Relaxed crystal structures

Cs2Co2O5 (P321), relaxed in r2SCAN+U:
{"group": "P321", "cell": {"a": 5.505, "c": 8.182}, "sites": [["Cs", "2d", "1/3", "2/3", 0.6693], ["Co", "2d", "1/3", "2/3", 0.0847], ["O", "2d", "1/3", "2/3", 0.2954], ["O", "3e", 0.4232, 0, 0]]}

Cs2CoO3 (C2), relaxed in r2SCAN+U:
{"group": "C2", "cell": {"a": 6.516, "b": 11.789, "c": 7.83, "beta": 102.24}, "sites": [["Cs", "2a", 0, 0, 0], ["Cs", "2b", 0, 0.3302, 0.5], ["Cs", "4c", 0.0011, 0.6719, 0.7497], ["Co", "2a", 0, 0.3427, 0], ["Co", "2b", 0, 0.0056, 0.5], ["O", "2a", 0, 0.4841, 0], ["O", "2b", 0, 0.8624, 0.5], ["O", "4c", 0.1646, 0.0892, 0.4201], ["O", "4c", 0.2049, 0.289, 0.9273]]}

Cs2CoO3 (C2/m), relaxed in r2SCAN+U:
{"group": "C2/m", "cell": {"a": 12.14, "b": 6.296, "c": 9.809, "beta": 135.33}, "sites": [["Cs", "4i", 0.3888, 0, 0.1952], ["Cs", "4i", 0.2255, 0, 0.6583], ["Co", "4i", -0.0593, 0, 0.8275], ["O", "4i", 0.0543, 0, 0.7794], ["O", "4i", 0.7387, 0, 0.6224], ["O", "4g", 0, 0.2167, 0]]}

Cs2CoO3 (C2/m), relaxed in HSE06:
{"group": "C2/m", "cell": {"a": 12.188, "b": 6.396, "c": 9.846, "beta": 135.44}, "sites": [["Cs", "4i", 0.3868, 0, 0.196], ["Cs", "4i", 0.2281, 0, 0.6604], ["Co", "4i", -0.0588, 0, 0.8277], ["O", "4i", 0.0527, 0, 0.779], ["O", "4i", 0.7413, 0, 0.6239], ["O", "4g", 0, 0.2122, 0]]}

Rb2CoO3 (C2/m), relaxed in r2SCAN+U:
{"group": "C2/m", "cell": {"a": 11.577, "b": 6.015, "c": 9.413, "beta": 135.52}, "sites": [["Rb", "4i", 0.3903, 0, 0.1961], ["Rb", "4i", 0.226, 0, 0.6586], ["Co", "4i", -0.0618, 0, 0.821], ["O", "4i", 0.0596, 0, 0.7747], ["O", "4i", 0.7258, 0, 0.6074], ["O", "4g", 0, 0.2271, 0]]}
